Relaxed point defects in HfZr2N2 (R-3m)

Each is one defect in a periodic cell, named by the atoms that it adds and removes. Nearby atoms may have rearranged, and its site needn't be the most stable one. Unless it was free, the lattice is the bulk crystal's, which may come from another functional.

Cu in place of one Hf atom (CuHf11N24Zr24), relaxed in r2SCAN:
60
Lattice="4.8626 -8.4222 0 1.6209 6.5506 7.8813 -9.7251 -5.6148 0" pbc="T T T"
Hf -4.872 -8.428 0.012
Hf 1.659 -8.425 0.002
Hf -4.859 -2.805 0.002
Hf -1.604 -2.773 0.002
Cu -9.341 -5.391 0.158
N 1.624 -6.552 1.245
N 0 -3.74 1.245
N -4.876 -12.078 1.301
N -6.481 -9.357 1.252
N -3.239 -9.354 1.258
N -0.007 -9.357 1.251
N -8.036 -6.606 1.301
N -4.858 -6.551 1.258
N -1.622 -6.551 1.252
N -3.245 -3.75 1.251
N -6.487 -3.746 1.251
N -1.721 -0.994 1.3
Zr 0.008 -7.491 2.643
Zr -8.121 -4.689 2.601
Zr -4.866 -4.675 2.648
Zr -1.621 -4.67 2.643
Zr 1.618 -4.681 2.626
Zr -6.481 -1.876 2.648
Zr -0.004 -1.837 2.579
Zr -1.593 0.915 2.58
Zr -4.861 -10.275 2.667
Zr -6.466 -7.494 2.667
Zr -3.235 -7.482 2.663
Zr -3.256 -1.88 2.665
Zr 0.005 -5.612 5.221
Zr 3.238 -5.61 5.232
Zr -4.866 -2.81 5.248
Zr -1.625 -2.817 5.235
Zr 1.623 -2.813 5.232
Zr -3.252 0.001 5.235
Zr -0.012 -0.007 5.215
Zr 3.22 0.008 5.21
Zr 1.617 2.784 5.21
Zr -3.252 -5.647 5.294
Zr 4.899 -2.786 5.323
Zr -6.516 0.007 5.294
N -1.55 -6.51 6.569
N -3.245 -3.749 6.635
N 0.001 -3.74 6.629
N 3.247 -3.74 6.627
N -4.869 -0.936 6.636
N -1.622 -0.937 6.627
N 1.611 -0.939 6.619
N 4.764 -0.889 6.575
N -3.238 1.871 6.629
N -0.007 1.864 6.619
N 3.233 1.867 6.626
N 1.612 4.57 6.575
Hf -1.63 -4.688 7.879
Hf 0.001 -1.868 7.88
Hf -4.875 0.932 7.879
Hf -1.617 0.935 7.88
Hf 1.622 0.936 7.866
Hf 4.87 0.899 7.872
Hf 3.214 3.768 7.872

Cu in place of one Zr atom (CuHf12N24Zr23, net moment 1.5 μB), relaxed in r2SCAN:
60
Lattice="4.8626 -8.4222 0 1.6209 6.5506 7.8813 -9.7251 -5.6148 0" pbc="T T T"
Hf -4.885 -8.435 0.032
Hf 1.651 -8.429 0.039
Hf -9.71 -5.606 0.003
Hf -0.022 -5.627 0
Hf -4.849 -2.8 0.003
Hf -1.612 -2.778 0.039
N -4.857 -12.157 1.251
N -6.507 -9.372 1.269
N -3.233 -9.358 1.257
N 0 -9.355 1.269
N -8.095 -6.55 1.251
N -4.858 -6.543 1.257
N -1.614 -6.547 1.26
N 1.624 -6.545 1.268
N -6.476 -3.739 1.255
N -3.239 -3.744 1.269
N 0.006 -3.743 1.268
N -1.602 -0.925 1.289
Zr -4.858 -10.292 2.626
Zr -6.48 -7.484 2.626
Zr -3.24 -7.486 2.631
Zr -8.102 -4.678 2.626
Zr -4.871 -4.681 2.646
Zr -6.489 -1.877 2.646
Zr 0.01 -1.86 2.644
Zr -1.606 0.939 2.644
Zr 0.012 -7.484 2.653
Zr -1.613 -4.67 2.653
Zr 1.63 -4.674 2.656
Zr -3.251 -1.877 2.652
Cu 0.024 0.009 4.692
Zr -1.615 -8.427 5.24
Zr -3.243 -5.608 5.24
Zr -4.873 -2.813 5.246
Zr 4.863 -2.807 5.242
Zr 0.022 -5.602 5.26
Zr 1.633 -2.751 5.273
Zr -1.615 -2.744 5.276
Zr -3.184 -0.026 5.276
Zr 3.184 -0.03 5.259
Zr -1.566 2.79 5.273
Zr 1.566 2.772 5.259
N -1.612 -6.545 6.625
N -3.242 -3.735 6.619
N 0.008 -3.709 6.626
N 3.247 -3.74 6.625
N -4.855 -0.94 6.619
N 4.861 -0.934 6.626
N -3.208 1.861 6.626
N 3.212 1.854 6.624
N 1.622 4.677 6.626
N -1.676 -0.968 6.708
N 1.686 -0.971 6.712
N 0.002 1.945 6.712
Hf -1.615 -4.667 7.879
Hf 0.006 -1.842 7.875
Hf -4.849 0.935 7.879
Hf -1.593 0.926 7.875
Hf 4.852 0.927 7.878
Hf 3.228 3.738 7.878

Cu in place of one N atom (CuHf12N23Zr24), relaxed in r2SCAN:
60
Lattice="4.8626 -8.4222 0 1.6209 6.5506 7.8813 -9.7251 -5.6148 0" pbc="T T T"
Hf -3.249 -11.236 0.008
Hf -4.865 -8.424 0.001
Hf -6.493 -5.618 0.008
N -4.853 -12.164 1.237
N -6.495 -9.365 1.248
N 1.67 -6.556 1.248
N -8.098 -6.543 1.237
N 0.021 -3.698 1.248
N -1.601 -0.925 1.24
N -3.269 -9.39 1.265
N 0.028 -9.386 1.258
N -4.904 -6.558 1.265
N -6.479 -3.741 1.254
N -3.252 -3.705 1.258
Cu -1.613 -6.546 1.606
Zr -4.902 -10.321 2.628
Zr -1.622 -10.281 2.59
Zr -6.526 -7.507 2.628
Zr -8.097 -4.675 2.638
Zr -4.852 -4.687 2.59
Zr 1.607 -4.687 2.586
Zr -3.193 -1.843 2.629
Zr 0.022 -1.818 2.632
Zr -1.563 0.928 2.632
Zr -3.451 -7.607 2.724
Zr 0.219 -7.599 2.728
Zr -1.609 -4.433 2.728
Zr 3.222 -5.627 5.224
Zr -4.836 -2.792 5.2
Zr 1.6 -2.819 5.224
Zr 3.256 -0.009 5.214
Zr 1.62 2.825 5.214
Zr -3.243 -5.607 5.258
Zr -0.001 -5.615 5.276
Zr -1.613 -2.772 5.277
Zr 4.828 -2.828 5.271
Zr -6.477 -0.005 5.258
Zr -3.207 -0.011 5.277
Zr 0.011 0.006 5.282
N -1.624 -6.552 6.61
N -0.006 -3.756 6.619
N -3.238 -3.744 6.615
N 3.242 -3.743 6.618
N -4.862 -0.932 6.615
N -1.625 -0.938 6.637
N 1.646 -0.939 6.609
N 4.873 -0.936 6.613
N -3.256 1.872 6.619
N 0.01 1.895 6.609
N 3.26 1.882 6.595
N 1.626 4.688 6.613
Hf 0.01 -1.933 7.832
Hf -1.669 0.975 7.832
Hf 1.685 0.973 7.814
Hf -3.237 -7.484 7.876
Hf -4.855 -4.68 7.865
Hf 1.641 -4.667 7.878
Hf -6.481 -1.864 7.865
Hf 3.244 -1.859 7.875
Hf 0.012 3.739 7.875
